Relaxed structures from a DFT study of interstitial H near the interface of orthorhombic Hf0.5Zr0.5O2(100) on amorphous SiO2

They can include metastable forms and reference structures, such as a clean host or a free molecule. Learned potentials proposed many of the starting structures, and made any amorphous part.

A periodic cell (HHf50O348Si74Zr50, net moment 1 μB), relaxed in HSE06:
523
Lattice="11.3553 11.343 0 -11.2586 11.343 0 0 0 25.8547" pbc="T T T"
O -1.613 7.98 0.024
O -1.564 19.321 0.023
O -0.1 10.249 0.059
O -0.052 21.592 0.059
O 2.887 5.997 0.163
O -6.347 7.645 0.242
O 4.96 7.645 0.243
O -4.511 12.405 0.184
O 6.796 12.406 0.183
O 2.935 17.34 0.164
O 0.353 6.78 0.323
O -4.034 8.845 0.261
O 7.273 8.845 0.262
O -1.942 13.228 0.287
O 9.365 13.228 0.286
O 0.401 18.122 0.324
O -8.851 10.92 0.382
O 2.456 10.92 0.381
O -6.353 15.478 0.413
O 4.954 15.478 0.413
Zr -2.188 4.122 0.96
Hf 1.1 4.973 0.962
Zr -8.844 13.173 0.963
Zr 2.463 13.173 0.962
Zr -2.14 15.464 0.961
Hf 1.148 16.314 0.962
Hf -7.744 9.293 1.066
Hf 3.563 9.293 1.066
Zr -0.01 8.589 1.211
Zr 0.039 19.931 1.211
Zr 4.651 5.838 1.307
Zr -4.47 10.686 1.29
Zr 6.837 10.688 1.289
Zr 4.699 17.182 1.307
Hf -3.077 7.395 1.409
Hf -0.795 11.944 1.444
Hf 10.512 11.944 1.444
Hf -5.343 14.125 1.371
Hf 5.965 14.125 1.371
Hf -3.028 18.738 1.409
O -2.513 10.748 1.757
O 8.793 10.748 1.757
O -7.015 12.96 1.791
O 4.292 12.96 1.79
O -0.394 3.711 1.85
O -4.714 6.206 1.879
O 1.863 8.459 1.893
O -0.345 15.053 1.851
O -4.666 17.548 1.879
O 1.911 19.802 1.893
O 2.018 3.406 2.449
O -5.987 10.091 2.412
O 5.321 10.091 2.411
O -3.569 14.67 2.438
O 2.066 14.749 2.448
O 7.739 14.671 2.438
O 0.932 1.091 2.463
O 0.981 12.434 2.464
O -2.417 5.612 2.594
O -1.401 7.931 2.569
O -2.369 16.954 2.594
O -1.352 19.273 2.568
O 3.203 5.587 2.66
O -7.151 7.919 2.667
O 4.156 7.92 2.668
O -0.277 10.231 2.698
O 3.252 16.93 2.661
O -0.229 21.574 2.697
O -4.783 12.367 2.754
O 6.525 12.368 2.753
O 0.707 6.155 2.938
O 0.756 17.497 2.938
O -3.819 8.699 2.961
O 7.489 8.697 2.962
O -8.291 10.749 3.033
O 3.017 10.749 3.033
O -5.964 15.394 3.005
O 5.344 15.394 3.005
O -1.512 1.631 3.108
O -1.464 12.974 3.108
Zr 0.258 2.85 3.622
Zr 2.424 7.329 3.623
Zr -6.666 11.854 3.62
Zr 4.642 11.854 3.62
Zr 0.306 14.193 3.623
Zr 2.472 18.672 3.623
Zr -4.246 5.12 3.659
Zr -2.038 9.697 3.73
Zr 9.268 9.697 3.73
Zr -4.198 16.463 3.659
Hf 3.432 4.082 4.023
Hf -0.998 6.303 4.023
Hf -5.654 8.595 3.968
Hf 5.653 8.595 3.968
Hf -10.048 10.884 3.988
Hf 1.259 10.884 3.988
Hf -3.306 13.159 4.027
Hf 8.001 13.159 4.027
Hf 3.48 15.425 4.023
Hf -0.95 17.645 4.023
O -0.954 4.25 4.527
O -5.466 6.542 4.479
O 5.841 6.542 4.479
O 1.264 8.801 4.509
O -3.194 11.11 4.535
O 8.113 11.11 4.535
O -7.74 13.34 4.47
O 3.567 13.34 4.47
O -0.905 15.593 4.528
O 1.312 20.144 4.509
O 0.518 1.287 5.03
O -6.233 10.35 5.031
O 5.074 10.35 5.031
O 0.567 12.629 5.03
O 2.762 5.821 5.122
O -1.727 8.098 5.059
O -3.952 14.908 5.062
O 7.355 14.908 5.062
O 2.811 17.164 5.122
O -1.679 19.441 5.059
O 1.689 3.554 5.236
O -2.825 5.829 5.225
O 1.737 14.897 5.235
O -2.777 17.172 5.226
O -7.348 8.084 5.27
O 3.959 8.084 5.27
O -0.582 10.381 5.277
O -5.052 12.642 5.349
O 6.254 12.642 5.348
O -0.534 21.724 5.277
O 0.198 6.542 5.715
O -4.328 8.832 5.666
O 6.979 8.832 5.666
O -8.82 11.1 5.714
O 2.487 11.1 5.714
O -6.562 15.616 5.713
O 4.745 15.616 5.713
O 0.246 17.885 5.715
O -2.075 13.379 5.755
O 9.232 13.379 5.754
Zr -2.193 4.088 6.303
Zr 4.58 6.35 6.286
Zr 0.082 8.636 6.274
Zr -4.445 10.893 6.291
Zr 6.862 10.893 6.291
Zr -8.945 13.148 6.287
Zr 2.362 13.148 6.287
Zr -2.145 15.431 6.303
Zr 4.629 17.693 6.286
Zr 0.131 19.979 6.274
Hf -3.18 7.435 6.594
Hf -7.651 9.688 6.615
Hf 3.656 9.688 6.615
Hf -0.888 11.983 6.613
Hf 10.419 11.983 6.613
Hf -3.132 18.778 6.594
Hf 1.369 5.143 6.66
Hf -5.396 14.23 6.667
Hf 5.911 14.23 6.667
Hf 1.418 16.485 6.66
O -4.877 6.255 7.114
O 1.927 8.582 7.137
O -4.828 17.598 7.115
O 1.975 19.925 7.137
O -0.358 4 7.174
O -2.626 10.856 7.183
O 8.681 10.856 7.183
O -7.121 13.107 7.194
O 4.186 13.107 7.193
O -0.309 15.343 7.175
O 0.83 1.146 7.593
O -1.409 7.97 7.641
O 0.878 12.489 7.593
O -1.361 19.313 7.641
O 3.149 5.676 7.691
O -5.897 10.25 7.653
O 5.41 10.25 7.653
O -3.629 14.792 7.72
O 7.678 14.792 7.72
O 3.198 17.018 7.691
O -2.53 5.704 7.843
O -0.27 10.23 7.829
O -2.482 17.047 7.844
O -0.221 21.573 7.829
O 1.991 3.409 7.94
O -7.033 7.997 7.871
O 4.274 7.997 7.871
O 2.039 14.752 7.939
O -4.735 12.52 7.989
O 6.572 12.52 7.988
O 0.763 6.29 8.337
O -3.781 8.591 8.319
O 7.526 8.591 8.319
O 0.812 17.632 8.337
O -1.528 1.777 8.42
O -8.232 10.841 8.369
O 3.075 10.841 8.369
O -1.48 13.12 8.42
O -6.009 15.324 8.418
O 5.298 15.324 8.418
Zr -4.362 5.235 8.913
Zr 2.505 7.447 8.881
Zr -2.078 9.752 8.886
Zr 9.229 9.752 8.886
Zr -4.314 16.578 8.913
Zr 2.554 18.79 8.881
Zr 0.183 2.898 8.95
Zr -6.512 11.997 8.963
Zr 4.796 11.997 8.963
Zr 0.231 14.241 8.95
Hf -10.08 10.837 9.146
Hf 1.227 10.836 9.146
Hf -1.091 6.434 9.18
Hf -1.042 17.777 9.18
Hf -5.597 8.722 9.288
Hf 5.71 8.723 9.288
Hf 3.43 4.053 9.351
Hf -3.321 13.286 9.353
Hf 7.987 13.286 9.353
Hf 3.478 15.396 9.35
O -5.594 6.63 9.685
O 5.713 6.631 9.685
O 1.222 8.786 9.656
O 1.27 20.129 9.655
O -0.982 4.374 9.828
O -0.934 15.717 9.828
O -2.992 11.298 9.977
O 8.315 11.298 9.977
O -7.712 13.329 9.997
O 3.595 13.329 9.997
O 0.65 1.232 10.1
O 0.699 12.575 10.099
O -1.697 8.174 10.229
O -6.13 10.487 10.243
O 5.177 10.487 10.243
O -1.648 19.517 10.229
O 2.739 5.845 10.253
O 2.788 17.187 10.253
O -2.884 5.991 10.399
O -0.583 10.396 10.363
O -3.947 15.069 10.41
O 7.36 15.068 10.409
O -2.836 17.334 10.399
O -0.534 21.739 10.363
O -7.406 8.22 10.546
O 3.901 8.22 10.547
O 1.615 3.56 10.627
O -5.053 12.816 10.635
O 6.254 12.816 10.635
O 1.663 14.903 10.627
O -4.274 8.982 10.937
O 7.033 8.982 10.937
O 0.017 6.575 11.008
O -6.587 15.672 11.046
O 4.72 15.671 11.046
O 0.066 17.918 11.008
O -2.137 2.234 11.14
O -9.029 10.865 11.117
O 2.277 10.865 11.117
O -2.09 13.577 11.14
Zr 4.462 6.426 11.444
Zr 0.132 8.685 11.445
Zr 4.511 17.768 11.444
Zr 0.181 20.028 11.444
Zr -2.258 4.298 11.493
Zr -9.078 12.911 11.512
Zr 2.229 12.911 11.512
Zr -2.21 15.642 11.493
Zr -4.565 10.986 11.684
Zr 6.742 10.986 11.684
Hf -1.275 11.773 11.664
Hf 10.033 11.773 11.664
Hf -3.068 7.58 11.83
Hf 1.284 16.626 11.849
Hf -3.02 18.924 11.83
Hf 1.235 5.284 11.85
O -4.917 6.407 12.15
Hf -5.349 14.412 12.109
Hf 5.958 14.411 12.109
O 6.39 6.408 12.15
O 1.82 8.265 12.288
Hf -7.953 9.523 12.313
Hf 3.353 9.523 12.315
O 1.869 19.608 12.287
O -0.439 4.011 12.516
O -0.391 15.354 12.515
O 0.274 1.504 12.596
O -2.852 11.151 12.596
O 8.455 11.151 12.596
O 0.322 12.846 12.596
O 3.007 5.841 12.827
O 3.056 17.183 12.826
O -1.414 8.208 12.878
O -0.346 10.353 12.942
O -1.365 19.551 12.879
O -0.297 21.696 12.942
O -2.524 5.83 12.987
O -7.795 12.357 12.97
O 3.512 12.355 12.969
O -2.475 17.173 12.987
O -6.141 10.42 13.081
O 5.166 10.419 13.081
O -5.18 12.636 13.136
O 6.127 12.635 13.136
O -6.684 7.768 13.174
O 4.623 7.768 13.176
O -3.804 15.183 13.226
O 7.503 15.182 13.225
O 1.893 3.295 13.272
O 1.941 14.637 13.27
Si 0.282 2.886 13.409
Si 0.33 14.229 13.408
O -4.013 8.317 13.521
O 7.295 8.317 13.521
Si -5.194 7.27 13.563
Si 6.113 7.27 13.563
O -6.728 14.783 13.569
O 4.579 14.782 13.568
O 0.804 5.87 13.769
Si -6.472 11.874 13.781
Si 4.835 11.874 13.781
O 0.853 17.212 13.768
Si -0.975 9.301 14.019
Si -0.925 20.644 14.019
Si -3.491 5.184 14.141
Si -3.443 16.527 14.141
O -8.596 9.879 14.177
O 2.709 9.879 14.179
Si 2.278 6.146 14.318
Si 2.327 17.488 14.317
Si 3.165 3.53 14.381
Si 3.213 14.871 14.381
O -4.814 6.055 14.607
O -4.766 17.398 14.608
O 0.304 8.748 14.816
O 0.355 20.09 14.815
O -0.27 2.683 14.863
O -0.223 14.026 14.861
O -2.105 9.611 15.132
O 9.204 9.61 15.133
O 2.896 4.91 15.166
O 2.528 7.462 15.193
Si 1.873 8.949 15.181
O 2.944 16.251 15.166
O 2.579 18.804 15.191
Si 1.924 20.291 15.179
O -6.504 12.029 15.408
O 4.802 12.029 15.408
O -2.618 5.007 15.484
O -8.393 13.719 15.479
O 2.911 13.716 15.477
O -2.57 16.35 15.485
O -10.905 11.645 15.99
O 0.4 11.645 15.988
Si -0.251 1.776 16.198
Si -0.203 13.12 16.196
Si -7.159 13.185 16.369
Si 4.146 13.184 16.369
O -1.794 7.365 16.458
O -6.198 14.497 16.542
O 5.105 14.497 16.541
O -1.743 18.707 16.459
Si -2.095 8.953 16.629
O -1.755 12.936 16.599
O 9.552 12.935 16.597
Si -2.043 20.296 16.63
Si -1.908 5.78 16.73
O 1.782 9.564 16.697
Si -1.858 17.122 16.73
O 1.834 20.906 16.695
O -0.515 5.022 17.06
O -0.465 16.364 17.058
Si 0.544 10.502 17.152
Si 0.597 21.843 17.152
O 0.535 2.646 17.309
O 0.586 13.989 17.306
O -3.768 14.41 17.344
O 7.536 14.411 17.338
O -3.518 9.155 17.43
O 7.794 9.154 17.432
O -0.857 9.69 17.391
O -0.804 21.032 17.392
Si -5.228 14.923 17.762
Si 6.077 14.922 17.759
O -7.59 12.748 17.875
O 3.714 12.747 17.874
Si -2.558 13.512 17.87
Si 8.745 13.512 17.866
Si -0.232 3.818 18.121
O -2.693 5.574 18.109
Si -0.18 15.162 18.12
O -2.641 16.917 18.111
O -5.174 16.498 18.156
O 6.13 16.497 18.155
O -10.451 11.329 18.512
O 0.845 11.335 18.51
O -1.576 3.099 18.705
O -3.151 12.274 18.701
O 8.147 12.276 18.697
O -1.523 14.442 18.707
Si -4.231 8.916 18.897
Si 7.081 8.916 18.899
Si -3.986 5.81 19.008
Si -3.934 17.153 19.01
O -5.712 14.091 19.056
O 5.594 14.089 19.054
O -5.843 9.061 19.19
O 5.469 9.059 19.191
O 0.654 4.329 19.342
O -4.004 7.381 19.294
O 7.309 7.381 19.297
Si -7.019 13.191 19.345
Si 4.287 13.19 19.344
O 0.707 15.673 19.34
O 1.284 6.888 19.694
O 1.33 18.233 19.695
O -3.516 9.952 19.91
O 7.796 9.954 19.911
Si 0.32 10.933 19.986
Si -2.802 11.392 20.002
Si 8.504 11.397 19.998
Si 0.369 22.278 19.985
O 0.579 9.361 20.054
O -1.233 11.211 20.135
O 10.075 11.225 20.122
O -6.568 11.875 20.139
O 4.736 11.874 20.138
O 0.617 20.704 20.063
O -3.856 5.063 20.426
Si 1.16 5.427 20.379
O -8.217 8.707 20.421
O 3.096 8.702 20.422
O -7.972 14 20.392
O 3.334 14 20.391
O -3.806 16.405 20.428
Si 1.21 16.771 20.378
Si 1.558 8.221 20.573
Si -6.613 8.791 20.615
Si 4.699 8.789 20.616
Si 1.602 19.566 20.575
O 2.627 5.084 20.923
O 2.678 16.429 20.922
O -10.261 11.755 21.153
O 1.047 11.754 21.152
O -6.186 15.691 21.238
O 5.121 15.69 21.237
O -3.271 12.212 21.285
O 8.036 12.219 21.28
Si 3.558 3.894 21.438
O -6.102 7.449 21.365
O 5.212 7.448 21.366
Si 3.607 15.237 21.437
O 0.189 5.52 21.675
O -6.248 9.939 21.7
O 5.063 9.939 21.7
Si -6.577 11.507 21.719
Si 4.73 11.506 21.718
Si -4.679 15.952 21.705
Si 6.627 15.954 21.704
O 0.239 16.861 21.674
O 1.062 7.941 22.093
O 1.11 19.281 22.096
O -4.032 14.592 22.262
O 7.275 14.595 22.263
O -7.996 11.764 22.386
O 3.311 11.76 22.387
Si -4.021 12.998 22.44
Si 7.287 13.001 22.438
O -5.514 12.398 22.544
O 5.794 12.4 22.54
Si -9.569 11.978 22.579
Si 1.739 11.977 22.578
O -4.8 5.766 22.839
Si 0.459 6.623 22.838
O -4.75 17.106 22.842
Si 0.508 17.963 22.839
Si -5.83 7.018 22.904
Si 5.48 7.016 22.906
O 3.342 3.653 23.031
O 3.39 14.997 23.03
H 9.216 9.637 23.099
O 1.377 2.108 23.171
O 1.427 13.451 23.17
O 4.106 6.674 23.666
O -0.896 6.766 23.698
O -10.071 10.902 23.691
O 1.234 10.902 23.691
O 4.153 18.018 23.666
O -0.847 18.104 23.699
O -5.125 8.214 23.763
O 6.185 8.211 23.764
O -3.179 12.74 23.801
O 8.127 12.743 23.8
O 1.629 6.225 23.86
O 1.677 17.564 23.862
Si 2.488 2.836 24.144
Si 2.538 14.179 24.143
Si 2.843 6.94 24.675
Si 2.891 18.282 24.676
O -7.962 13.074 24.98
O 3.346 13.074 24.98
O 2.686 8.466 25.175
O 2.732 19.809 25.175
Si -1.106 6.441 25.288
Si -5.416 8.673 25.266
Si 5.892 8.672 25.266
Si -10.161 11.087 25.277
Si 1.146 11.087 25.277
Si -3.325 13.245 25.302
Si 7.982 13.246 25.3
Si -1.057 17.782 25.289
O 1.861 3.571 25.502
O -0.618 4.799 25.545
O 1.91 14.914 25.502
O -0.569 16.14 25.546
O 5.222 10.096 25.65
O -6.086 10.097 25.65
O -3.811 14.745 25.662
O 7.497 14.746 25.662
O 0.593 1.208 25.797
O -2.654 5.895 25.837
O 0.641 12.551 25.797
O -2.606 17.236 25.838
